Relaxed surfaces of TaBe3N3 (P-6m2)

Miller indices refer to the conventional cell with roughly a = 2.9 Å, c = 7.8 Å. A slab's termination, or an adsorbate's site, needn't be the most stable one. Unless it was free, the lattice is the bulk crystal's, which may come from another functional.

A (0001) slab (6 Be, 6 N and 2 Ta atoms), relaxed in r2SCAN with the first 6 atoms held:
14
Lattice="2.8748 0 0 -1.4374 2.4896 0 0 0 28.7297" pbc="T T F"
Ta 1.437 0.83 11.34
N 0 0 12.807
Be 0 1.66 13.499
Be 1.437 0.83 15.231
N 0 1.66 15.231
Be 0 1.66 16.963
Be 1.437 0.83 7.255
N 0 1.66 7.486
Be 0 1.66 9.102
N 0 0 9.961
N 0 0 17.681
Ta 1.437 0.83 19.164
N 0 0 20.805
Be 0 1.66 21.159

A (0001) slab (12 Be, 12 N and 4 Ta atoms), relaxed in r2SCAN:
28
Lattice="2.8748 0 0 0 4.9793 0 0 0 30.4616" pbc="T T F"
Be 1.437 1.88 7.071
N 0 1.873 7.458
Be 0 1.673 9.038
Be 1.437 4.019 9.38
N 0 4.844 9.822
N 1.437 2.404 9.914
Ta 1.437 0.734 11.314
Ta 0 3.205 11.362
N 1.437 2.376 12.813
N 0 4.88 12.801
Be 0 1.544 13.501
Be 1.437 4.055 13.497
Be 1.437 0.724 15.237
N 0 1.554 15.236
Be 0 3.214 15.224
N 1.437 4.044 15.226
Be 0 1.566 16.964
Be 1.437 4.033 16.96
N 0 4.866 17.648
N 1.437 2.391 17.661
Ta 1.437 0.715 19.099
Ta 0 3.224 19.147
N 0 4.893 20.547
N 1.437 2.355 20.64
Be 0 1.529 21.082
Be 1.437 4.163 21.424
N 1.437 4.363 23.003
Be 0 4.37 23.39

A (10-10) slab (15 Be, 15 N and 5 Ta atoms), relaxed in r2SCAN with the first 14 atoms held:
35
Lattice="2.8748 0 0 0 7.7808 0 0 0 27.3482" pbc="T T F"
Be 1.437 2.158 11.599
N 1.437 3.89 11.599
Be 1.437 5.622 11.599
Ta 0 0 12.429
Be 0 3.89 12.429
N 1.437 1.466 13.259
N 1.437 6.314 13.259
Be 0 2.158 14.089
N 0 3.89 14.089
Be 0 5.622 14.089
Ta 1.437 0 14.919
Be 1.437 3.89 14.919
N 0 1.466 15.749
N 0 6.314 15.749
Ta 0 0 7.467
N 1.437 1.422 8.098
N 1.437 6.359 8.098
Be 0 2.405 8.472
Be 0 5.376 8.472
N 0 3.89 9.048
Ta 1.437 0 9.942
Be 1.437 3.89 9.869
N 0 1.371 10.839
N 0 6.41 10.839
Be 1.437 2.141 16.537
Be 1.437 5.639 16.537
N 1.437 3.89 16.553
Be 0 3.89 17.307
Ta 0 0 17.454
N 1.437 1.47 18.262
N 1.437 6.311 18.262
Be 0 2.166 18.799
Be 0 5.615 18.799
N 0 3.89 19.029
Be 1.437 3.89 19.797

A (10-13) slab (18 Be, 18 N and 6 Ta atoms), relaxed in r2SCAN with the first 16 atoms held:
42
Lattice="2.8748 0 0 1.4374 10.7854 0 0 0 25.6784" pbc="T T F"
Be 2.875 8.32 11.042
Be 2.875 10.719 11.044
N 1.437 2.831 11.525
Be 2.875 1.757 11.645
N 2.875 6.671 11.76
Ta 2.875 4.464 11.942
N 2.875 9.569 12.241
Be 1.437 6.596 12.838
Be 1.437 8.994 12.84
N 2.875 1.107 13.321
Be 1.437 0.033 13.441
N 1.437 4.947 13.556
Ta 1.437 2.74 13.738
N 1.437 7.845 14.038
Be 2.875 4.872 14.634
Be 2.875 7.27 14.636
N 1.437 6.4 7.904
Be 1.437 0.803 7.958
Be 2.875 5.549 8.133
N 2.875 10.073 8.213
Ta 2.875 8.02 8.382
N 1.437 2.166 8.663
Be 1.437 10.09 9.197
Be 2.875 1.705 9.346
Be 1.437 3.578 9.502
N 2.875 4.599 9.595
N 1.437 8.409 9.991
Ta 1.437 6.214 10.147
N 2.875 0.505 10.48
N 2.875 10.148 15.163
N 2.875 3.221 15.349
Be 1.437 9.095 15.272
Ta 2.875 1.013 15.516
N 2.875 6.172 15.91
Be 1.437 3.024 16.463
Be 1.437 5.617 16.522
Be 2.875 7.633 16.825
N 1.437 1.386 17.036
N 1.437 8.474 16.969
Ta 2.875 10.232 17.36
N 1.437 4.346 17.624
Be 2.875 4.241 18.042

A (10-11) slab (30 Be, 30 N and 10 Ta atoms), relaxed in r2SCAN with the first 24 atoms held:
70
Lattice="5.7496 0 0 1.4374 8.1694 0 0 0 26.8077" pbc="T T F"
N 1.437 1.935 11.402
N 4.312 1.935 11.402
N 2.875 4.497 11.35
N 5.75 4.497 11.35
Be 1.437 3.584 11.93
Be 4.312 3.584 11.93
Be 2.875 1.682 12.192
Be 5.75 1.682 12.192
N 2.875 7.29 12.244
N 5.75 7.29 12.244
Be 1.437 7.696 13.245
Be 4.312 7.696 13.245
Ta 2.875 5.387 13.378
Ta 5.75 5.387 13.378
N 1.437 3.738 13.722
N 4.312 3.738 13.722
N 2.875 1.176 13.773
N 5.75 1.176 13.773
Be 2.875 2.826 14.301
Be 5.75 2.826 14.301
Be 1.437 0.923 14.564
Be 4.312 0.923 14.564
N 1.437 6.531 14.615
N 4.312 6.531 14.615
N 4.312 0.684 7.61
Be 4.315 2.271 7.969
Be 2.719 0.996 8.454
Be 5.908 0.998 8.45
Ta 5.752 7.12 8.533
N 1.435 5.386 8.748
N 4.315 5.395 8.736
Ta 2.874 6.949 8.741
Be 2.866 4.38 8.84
N 2.961 2.698 8.896
N 5.663 2.705 8.895
Be 5.753 4.417 8.85
Be 1.433 2.459 9.706
Be 4.315 2.569 9.928
N 1.415 7.998 9.932
N 4.335 7.999 9.93
Be 1.437 0.288 10.916
Be 4.313 0.266 10.89
Ta 1.427 6.082 10.978
Ta 4.323 6.084 10.977
Be 2.863 6.91 15.611
Be 5.753 6.924 15.602
Ta 1.448 4.641 15.79
Ta 4.313 4.612 15.754
N 1.419 0.395 16.114
N 4.308 0.411 16.121
N 2.878 2.999 16.134
N 5.739 2.996 16.136
Be 1.423 2.052 16.72
Be 4.294 2.083 16.721
Be 2.868 0.14 16.859
Be 5.728 0.106 16.911
N 2.934 5.683 16.941
N 5.735 5.744 17.006
Be 4.308 6.239 17.846
Ta 5.767 3.894 18.199
Ta 2.799 3.962 18.221
Be 6.648 6.352 18.449
N 4.291 7.813 18.435
N 1.424 2.184 18.482
N 4.28 2.271 18.526
N 7.13 7.896 18.529
Be 2.927 1.286 18.763
Be 5.647 1.325 18.808
Be 2.839 7.684 18.814
N 1.36 4.926 19.218
